Relaxed structures from a DFT study of the reaction SiMe3(NMe2) → SiMe3* + NMe2* (dissociative adsorption) on bare Cu(100)

They can include metastable forms and reference structures, such as a clean host or a free molecule. Learned potentials proposed many of the starting structures, and made any amorphous part.

A slab (C5Cu64H15NSi), relaxed in r2SCAN+rVV10 with the first 32 atoms held:
86
Lattice="10.07 0 0 0 10.07 0 0 0 25" pbc="T T F"
Cu 1.259 1.259 6
Cu 3.776 1.259 6
Cu 6.294 1.259 6
Cu 8.811 1.259 6
Cu 1.259 3.776 6
Cu 3.776 3.776 6
Cu 6.294 3.776 6
Cu 8.811 3.776 6
Cu 1.259 6.294 6
Cu 3.776 6.294 6
Cu 6.294 6.294 6
Cu 8.811 6.294 6
Cu 1.259 8.811 6
Cu 3.776 8.811 6
Cu 6.294 8.811 6
Cu 8.811 8.811 6
Cu 0 0 7.78
Cu 2.518 0 7.78
Cu 5.035 0 7.78
Cu 7.552 0 7.78
Cu 0 2.518 7.78
Cu 2.518 2.518 7.78
Cu 5.035 2.518 7.78
Cu 7.552 2.518 7.78
Cu 0 5.035 7.78
Cu 2.518 5.035 7.78
Cu 5.035 5.035 7.78
Cu 7.552 5.035 7.78
Cu 0 7.552 7.78
Cu 2.518 7.552 7.78
Cu 5.035 7.552 7.78
Cu 7.552 7.552 7.78
Cu 1.28 1.279 9.609
Cu 3.755 1.28 9.611
Cu 6.29 1.254 9.567
Cu 8.812 1.257 9.565
Cu 1.279 3.754 9.61
Cu 3.754 3.754 9.611
Cu 6.292 3.78 9.565
Cu 8.814 3.78 9.566
Cu 1.255 6.291 9.565
Cu 3.782 6.292 9.563
Cu 6.3 6.3 9.573
Cu 8.805 6.297 9.571
Cu 1.256 8.814 9.566
Cu 3.78 8.815 9.567
Cu 6.298 8.807 9.573
Cu 8.806 8.807 9.573
Cu 7.55 0.004 11.311
Cu 5.07 2.519 11.294
Cu 7.553 2.517 11.3
Cu 10.039 2.518 11.303
Cu 5.045 5.044 11.292
Cu 7.553 5.031 11.311
Cu 10.063 5.04 11.296
Cu 2.519 5.071 11.29
Cu 0.003 7.55 11.304
Cu 2.52 7.551 11.295
Cu 5.031 7.553 11.311
Cu 7.553 7.552 11.319
Cu 2.524 10.04 11.302
Cu 5.04 10.063 11.3
Cu 10.06 10.068 11.287
Cu 2.491 2.495 11.563
H 4.767 3.002 13.489
H 3.18 4.759 13.511
H 9.621 2.51 13.554
H 0.952 9.677 13.614
N 2.69 2.72 13.793
H 1.458 4.448 13.813
H 4.305 1.348 13.933
H 2.693 9.729 13.871
C 4.094 2.401 14.121
C 2.47 4.15 14.091
C 1.728 9.981 14.324
C 9.91 2.352 14.603
Si 1.576 1.71 14.789
H 9.208 1.617 15.009
H 9.754 3.295 15.132
H 4.331 2.64 15.167
H 2.637 4.379 15.152
H 1.617 9.356 15.216
C 2.075 1.878 16.59
H 3.025 1.386 16.807
H 2.142 2.914 16.927
H 1.312 1.39 17.203

A slab (C5Cu64H15NSi), relaxed in r2SCAN+rVV10 with the first 32 atoms held:
86
Lattice="10.07 0 0 0 10.07 0 0 0 25" pbc="T T F"
Cu 1.259 1.259 6
Cu 3.776 1.259 6
Cu 6.294 1.259 6
Cu 8.811 1.259 6
Cu 1.259 3.776 6
Cu 3.776 3.776 6
Cu 6.294 3.776 6
Cu 8.811 3.776 6
Cu 1.259 6.294 6
Cu 3.776 6.294 6
Cu 6.294 6.294 6
Cu 8.811 6.294 6
Cu 1.259 8.811 6
Cu 3.776 8.811 6
Cu 6.294 8.811 6
Cu 8.811 8.811 6
Cu 0 0 7.78
Cu 2.518 0 7.78
Cu 5.035 0 7.78
Cu 7.552 0 7.78
Cu 0 2.518 7.78
Cu 2.518 2.518 7.78
Cu 5.035 2.518 7.78
Cu 7.552 2.518 7.78
Cu 0 5.035 7.78
Cu 2.518 5.035 7.78
Cu 5.035 5.035 7.78
Cu 7.552 5.035 7.78
Cu 0 7.552 7.78
Cu 2.518 7.552 7.78
Cu 5.035 7.552 7.78
Cu 7.552 7.552 7.78
Cu 1.281 1.283 9.611
Cu 3.756 1.279 9.609
Cu 6.294 1.254 9.565
Cu 8.815 1.254 9.566
Cu 1.279 3.757 9.608
Cu 3.754 3.753 9.61
Cu 6.29 3.779 9.566
Cu 8.811 3.78 9.565
Cu 1.253 6.293 9.565
Cu 3.778 6.291 9.567
Cu 6.297 6.296 9.575
Cu 8.808 6.3 9.572
Cu 1.255 8.813 9.563
Cu 3.784 8.814 9.564
Cu 6.3 8.806 9.573
Cu 8.806 8.808 9.572
Cu 7.555 0.005 11.312
Cu 5.068 2.506 11.297
Cu 7.55 2.517 11.302
Cu 10.033 2.525 11.291
Cu 5.034 5.037 11.293
Cu 7.555 5.032 11.307
Cu 10.061 5.039 11.297
Cu 2.511 5.069 11.298
Cu 0.003 7.554 11.308
Cu 2.518 7.555 11.299
Cu 5.031 7.552 11.309
Cu 7.553 7.553 11.318
Cu 2.517 10.034 11.288
Cu 5.048 10.063 11.296
Cu 10.066 10.06 11.292
Cu 2.534 2.549 11.569
H 2.777 0.245 13.523
H 4.754 4.898 13.526
H 1.608 5.36 13.542
H 0.62 1.183 13.553
N 2.391 2.31 13.799
H 0.357 2.923 13.778
H 4.2 1.206 13.941
H 5.346 3.305 14.01
C 3.135 1.081 14.143
C 0.963 2.07 14.098
C 4.736 4.152 14.334
C 1.822 5.13 14.595
Si 2.989 3.695 14.792
H 2.276 6.027 15.026
H 0.866 4.963 15.095
H 2.989 0.799 15.194
H 0.791 1.892 15.169
H 5.232 4.606 15.198
C 3 3.175 16.594
H 3.784 2.447 16.812
H 2.048 2.761 16.934
H 3.202 4.06 17.203

A slab (C5Cu64H15NSi), relaxed in r2SCAN+rVV10 with the first 32 atoms held:
86
Lattice="10.07 0 0 0 10.07 0 0 0 25" pbc="T T F"
Cu 1.259 1.259 6
Cu 3.776 1.259 6
Cu 6.294 1.259 6
Cu 8.811 1.259 6
Cu 1.259 3.776 6
Cu 3.776 3.776 6
Cu 6.294 3.776 6
Cu 8.811 3.776 6
Cu 1.259 6.294 6
Cu 3.776 6.294 6
Cu 6.294 6.294 6
Cu 8.811 6.294 6
Cu 1.259 8.811 6
Cu 3.776 8.811 6
Cu 6.294 8.811 6
Cu 8.811 8.811 6
Cu 0 0 7.78
Cu 2.518 0 7.78
Cu 5.035 0 7.78
Cu 7.552 0 7.78
Cu 0 2.518 7.78
Cu 2.518 2.518 7.78
Cu 5.035 2.518 7.78
Cu 7.552 2.518 7.78
Cu 0 5.035 7.78
Cu 2.518 5.035 7.78
Cu 5.035 5.035 7.78
Cu 7.552 5.035 7.78
Cu 0 7.552 7.78
Cu 2.518 7.552 7.78
Cu 5.035 7.552 7.78
Cu 7.552 7.552 7.78
Cu 1.253 1.254 9.572
Cu 3.774 1.262 9.565
Cu 6.297 1.263 9.567
Cu 8.814 1.254 9.572
Cu 1.26 3.774 9.564
Cu 3.797 3.797 9.609
Cu 6.272 3.797 9.612
Cu 8.808 3.772 9.566
Cu 1.262 6.297 9.567
Cu 3.798 6.271 9.611
Cu 6.273 6.271 9.611
Cu 8.81 6.298 9.565
Cu 1.253 8.815 9.571
Cu 3.771 8.808 9.565
Cu 6.3 8.809 9.563
Cu 8.818 8.817 9.572
Cu 0 0 11.319
Cu 7.548 0.001 11.31
Cu 2.508 2.514 11.287
Cu 5.038 2.488 11.303
Cu 7.558 2.512 11.3
Cu 10.066 2.521 11.308
Cu 0.003 5.035 11.299
Cu 2.489 5.037 11.302
Cu 7.589 5.036 11.295
Cu 0 7.548 11.311
Cu 2.509 7.557 11.296
Cu 5.038 7.587 11.29
Cu 7.561 7.563 11.292
Cu 2.52 10.068 11.305
Cu 5.037 10.067 11.293
Cu 5.017 5.01 11.566
H 4.188 2.026 13.432
H 2.115 4.492 13.52
H 7.225 5.785 13.494
H 5.442 7.329 13.51
N 5.202 5.246 13.802
H 3.773 6.815 13.827
H 6.973 4.082 13.92
C 6.637 5.1 14.122
C 4.815 6.64 14.098
H 5.706 2.145 14.334
C 4.634 2.344 14.385
C 2.416 4.482 14.577
Si 4.224 4.109 14.805
H 2.125 5.439 15.016
H 1.824 3.698 15.059
H 4.213 1.69 15.156
H 6.849 5.352 15.169
H 4.965 6.893 15.157
C 4.657 4.373 16.611
H 5.675 4.058 16.847
H 4.537 5.408 16.937
H 3.981 3.765 17.218

A slab (C5Cu64H15NSi), relaxed in r2SCAN+rVV10 with the first 32 atoms held:
86
Lattice="10.07 0 0 0 10.07 0 0 0 25" pbc="T T F"
Cu 1.259 1.259 6
Cu 3.776 1.259 6
Cu 6.294 1.259 6
Cu 8.811 1.259 6
Cu 1.259 3.776 6
Cu 3.776 3.776 6
Cu 6.294 3.776 6
Cu 8.811 3.776 6
Cu 1.259 6.294 6
Cu 3.776 6.294 6
Cu 6.294 6.294 6
Cu 8.811 6.294 6
Cu 1.259 8.811 6
Cu 3.776 8.811 6
Cu 6.294 8.811 6
Cu 8.811 8.811 6
Cu 0 0 7.78
Cu 2.518 0 7.78
Cu 5.035 0 7.78
Cu 7.552 0 7.78
Cu 0 2.518 7.78
Cu 2.518 2.518 7.78
Cu 5.035 2.518 7.78
Cu 7.552 2.518 7.78
Cu 0 5.035 7.78
Cu 2.518 5.035 7.78
Cu 5.035 5.035 7.78
Cu 7.552 5.035 7.78
Cu 0 7.552 7.78
Cu 2.518 7.552 7.78
Cu 5.035 7.552 7.78
Cu 7.552 7.552 7.78
Cu 1.256 3.775 9.541
Cu 1.265 1.263 9.578
Cu 3.75 1.279 9.579
Cu 6.288 1.26 9.552
Cu 8.829 1.263 9.566
Cu 3.801 3.799 9.595
Cu 6.293 3.795 9.587
Cu 8.796 3.794 9.594
Cu 1.271 6.285 9.572
Cu 3.787 6.254 9.62
Cu 6.29 6.281 9.587
Cu 8.8 6.267 9.602
Cu 1.259 8.812 9.567
Cu 3.768 8.812 9.556
Cu 6.294 8.806 9.56
Cu 8.82 8.808 9.559
Cu 2.519 0 11.301
Cu 5.035 0.004 11.291
Cu 7.551 0 11.291
Cu 0.003 2.515 11.314
Cu 5.021 2.478 11.276
Cu 7.564 2.467 11.27
Cu 0.022 5.04 11.321
Cu 0.011 7.549 11.301
Cu 2.511 7.551 11.297
Cu 5.012 7.602 11.28
Cu 7.577 7.595 11.279
Cu 10.069 10.066 11.306
Cu 2.486 2.563 11.368
Cu 2.493 4.992 11.382
Cu 7.588 5.019 11.444
Cu 5.031 5.046 11.474
N 6.336 5.055 12.985
H 6.424 7.161 13.24
H 6.27 2.956 13.292
Si 1.832 3.737 13.454
H 9.561 2.838 13.841
H 9.55 4.605 13.808
C 6.443 6.238 13.84
C 6.323 3.89 13.872
H 2.156 1.293 14.014
H 3.677 5.374 14.005
H 3.706 2.136 14.058
C 0.059 3.73 14.127
H 2.105 6.174 14.062
C 2.643 2.232 14.287
C 2.631 5.244 14.29
H 7.379 6.232 14.416
H 7.231 3.846 14.489
H 5.458 3.914 14.549
H 5.61 6.296 14.555
H 0.121 3.749 15.223
H 2.537 2.368 15.371
H 2.585 5.08 15.374

A slab (C5Cu64H15NSi), relaxed in r2SCAN+rVV10 with the first 32 atoms held:
86
Lattice="10.07 0 0 0 10.07 0 0 0 25" pbc="T T F"
Cu 1.259 1.259 6
Cu 3.776 1.259 6
Cu 6.294 1.259 6
Cu 8.811 1.259 6
Cu 1.259 3.776 6
Cu 3.776 3.776 6
Cu 6.294 3.776 6
Cu 8.811 3.776 6
Cu 1.259 6.294 6
Cu 3.776 6.294 6
Cu 6.294 6.294 6
Cu 8.811 6.294 6
Cu 1.259 8.811 6
Cu 3.776 8.811 6
Cu 6.294 8.811 6
Cu 8.811 8.811 6
Cu 0 0 7.78
Cu 2.518 0 7.78
Cu 5.035 0 7.78
Cu 7.552 0 7.78
Cu 0 2.518 7.78
Cu 2.518 2.518 7.78
Cu 5.035 2.518 7.78
Cu 7.552 2.518 7.78
Cu 0 5.035 7.78
Cu 2.518 5.035 7.78
Cu 5.035 5.035 7.78
Cu 7.552 5.035 7.78
Cu 0 7.552 7.78
Cu 2.518 7.552 7.78
Cu 5.035 7.552 7.78
Cu 7.552 7.552 7.78
Cu 1.258 3.783 9.544
Cu 1.258 1.257 9.555
Cu 3.783 1.291 9.613
Cu 6.294 1.275 9.59
Cu 8.805 1.295 9.617
Cu 3.792 3.745 9.606
Cu 8.798 3.747 9.607
Cu 6.294 3.76 9.588
Cu 1.26 6.291 9.577
Cu 3.763 6.285 9.565
Cu 6.294 6.291 9.557
Cu 8.824 6.29 9.562
Cu 1.259 8.809 9.568
Cu 3.769 8.814 9.558
Cu 6.294 8.815 9.56
Cu 8.819 8.816 9.557
Cu 2.519 5.029 11.315
Cu 10.063 5.038 11.307
Cu 5.02 5.076 11.279
Cu 7.568 5.082 11.28
Cu 5.036 7.55 11.293
Cu 2.521 7.552 11.302
Cu 7.553 7.553 11.292
Cu 10.067 7.555 11.302
Cu 5.013 10.023 11.278
Cu 7.574 10.027 11.278
Cu 0.007 10.062 11.296
Cu 2.51 10.061 11.298
Cu 0.057 2.535 11.375
Cu 2.469 2.531 11.366
Cu 5.005 2.513 11.464
Cu 7.584 2.53 11.46
N 6.299 2.492 12.982
H 6.356 0.384 13.223
H 6.256 4.591 13.282
Si 1.326 2.955 13.49
C 6.335 1.301 13.834
H 8.929 2.637 13.923
C 6.272 3.659 13.866
H 0.538 5.318 13.906
H 2.302 5.259 13.872
H 3.728 2.368 13.959
H 2.698 0.942 14.105
H 9.796 1.105 14.072
C 1.406 4.712 14.187
C 2.755 2.016 14.304
C 9.855 2.178 14.272
H 5.452 1.24 14.484
H 7.226 1.293 14.474
H 5.385 3.656 14.514
H 7.155 3.691 14.52
H 1.427 4.647 15.282
H 2.692 2.172 15.389
H 9.925 2.325 15.358

A slab (C5Cu64H15NSi), relaxed in r2SCAN+rVV10 with the first 32 atoms held:
86
Lattice="10.07 0 0 0 10.07 0 0 0 25" pbc="T T F"
Cu 1.259 1.259 6
Cu 3.776 1.259 6
Cu 6.294 1.259 6
Cu 8.811 1.259 6
Cu 1.259 3.776 6
Cu 3.776 3.776 6
Cu 6.294 3.776 6
Cu 8.811 3.776 6
Cu 1.259 6.294 6
Cu 3.776 6.294 6
Cu 6.294 6.294 6
Cu 8.811 6.294 6
Cu 1.259 8.811 6
Cu 3.776 8.811 6
Cu 6.294 8.811 6
Cu 8.811 8.811 6
Cu 0 0 7.78
Cu 2.518 0 7.78
Cu 5.035 0 7.78
Cu 7.552 0 7.78
Cu 0 2.518 7.78
Cu 2.518 2.518 7.78
Cu 5.035 2.518 7.78
Cu 7.552 2.518 7.78
Cu 0 5.035 7.78
Cu 2.518 5.035 7.78
Cu 5.035 5.035 7.78
Cu 7.552 5.035 7.78
Cu 0 7.552 7.78
Cu 2.518 7.552 7.78
Cu 5.035 7.552 7.78
Cu 7.552 7.552 7.78
Cu 8.81 3.783 9.545
Cu 1.266 1.289 9.611
Cu 3.778 1.273 9.588
Cu 6.289 1.297 9.619
Cu 8.811 1.258 9.556
Cu 1.274 3.744 9.605
Cu 6.281 3.748 9.607
Cu 3.777 3.76 9.588
Cu 1.244 6.283 9.566
Cu 3.776 6.29 9.557
Cu 6.305 6.291 9.562
Cu 8.812 6.291 9.577
Cu 1.251 8.812 9.557
Cu 3.777 8.814 9.56
Cu 6.301 8.818 9.558
Cu 8.811 8.809 9.568
Cu 0 5.026 11.316
Cu 7.545 5.042 11.307
Cu 2.502 5.074 11.279
Cu 5.05 5.083 11.28
Cu 2.517 7.548 11.293
Cu 0.002 7.55 11.302
Cu 5.034 7.554 11.292
Cu 7.549 7.557 11.303
Cu 2.496 10.02 11.277
Cu 5.057 10.028 11.279
Cu 7.56 10.065 11.297
Cu 10.063 10.059 11.297
Cu 7.611 2.539 11.379
Cu 10.024 2.529 11.365
Cu 2.49 2.507 11.46
Cu 5.065 2.534 11.463
N 3.775 2.492 12.982
H 3.858 0.385 13.225
H 3.701 4.59 13.283
Si 8.888 2.958 13.493
C 3.829 1.302 13.835
H 1.198 2.265 13.932
H 6.412 2.729 13.936
C 3.723 3.658 13.866
H 9.95 5.223 13.882
H 8.189 5.345 13.924
H 0.106 0.888 14.09
H 7.224 1.167 14.081
C 9.036 4.707 14.197
C 0.214 1.958 14.29
C 7.323 2.237 14.28
H 2.951 1.231 14.489
H 4.724 1.306 14.471
H 2.828 3.641 14.504
H 4.599 3.703 14.53
H 9.06 4.635 15.292
H 0.174 2.114 15.375
H 7.403 2.382 15.365

A slab (C5Cu64H15NSi), relaxed in r2SCAN+rVV10 with the first 32 atoms held:
86
Lattice="10.07 0 0 0 10.07 0 0 0 25" pbc="T T F"
Cu 1.259 1.259 6
Cu 3.776 1.259 6
Cu 6.294 1.259 6
Cu 8.811 1.259 6
Cu 1.259 3.776 6
Cu 3.776 3.776 6
Cu 6.294 3.776 6
Cu 8.811 3.776 6
Cu 1.259 6.294 6
Cu 3.776 6.294 6
Cu 6.294 6.294 6
Cu 8.811 6.294 6
Cu 1.259 8.811 6
Cu 3.776 8.811 6
Cu 6.294 8.811 6
Cu 8.811 8.811 6
Cu 0 0 7.78
Cu 2.518 0 7.78
Cu 5.035 0 7.78
Cu 7.552 0 7.78
Cu 0 2.518 7.78
Cu 2.518 2.518 7.78
Cu 5.035 2.518 7.78
Cu 7.552 2.518 7.78
Cu 0 5.035 7.78
Cu 2.518 5.035 7.78
Cu 5.035 5.035 7.78
Cu 7.552 5.035 7.78
Cu 0 7.552 7.78
Cu 2.518 7.552 7.78
Cu 5.035 7.552 7.78
Cu 7.552 7.552 7.78
Cu 8.808 3.777 9.543
Cu 1.268 1.298 9.62
Cu 3.773 1.271 9.587
Cu 6.281 1.287 9.602
Cu 8.823 1.268 9.572
Cu 1.284 3.753 9.595
Cu 3.775 3.757 9.587
Cu 6.279 3.759 9.596
Cu 1.231 6.273 9.579
Cu 3.771 6.291 9.553
Cu 6.311 6.29 9.566
Cu 8.818 6.289 9.58
Cu 1.25 8.811 9.556
Cu 3.777 8.816 9.561
Cu 6.301 8.814 9.559
Cu 8.81 8.811 9.567
Cu 7.562 0.003 11.3
Cu 10.063 0.004 11.298
Cu 7.577 2.513 11.323
Cu 7.556 5.038 11.316
Cu 2.504 5.072 11.276
Cu 5.047 5.085 11.271
Cu 2.516 7.547 11.29
Cu 0 7.554 11.3
Cu 5.032 7.553 11.292
Cu 7.551 7.558 11.304
Cu 2.494 10.019 11.28
Cu 5.058 10.028 11.278
Cu 5.071 2.534 11.445
Cu 10.046 2.561 11.381
Cu 10.04 4.991 11.369
Cu 2.513 2.503 11.474
N 3.817 2.493 12.986
H 3.919 0.388 13.239
H 3.73 4.59 13.293
Si 9.385 3.793 13.456
C 3.928 1.31 13.84
H 7.031 2.933 13.824
H 7.049 4.7 13.843
C 3.798 3.657 13.873
H 1.156 2.149 13.999
H 1.197 5.39 14.045
H 9.717 6.232 14.026
H 9.652 1.354 14.052
C 7.615 3.808 14.134
C 0.111 2.281 14.285
C 0.137 5.291 14.288
H 4.861 1.322 14.42
H 4.71 3.711 14.483
H 3.092 1.245 14.552
H 2.938 3.623 14.557
H 7.679 3.797 15.23
H 0.065 2.439 15.371
H 0.045 5.15 15.373
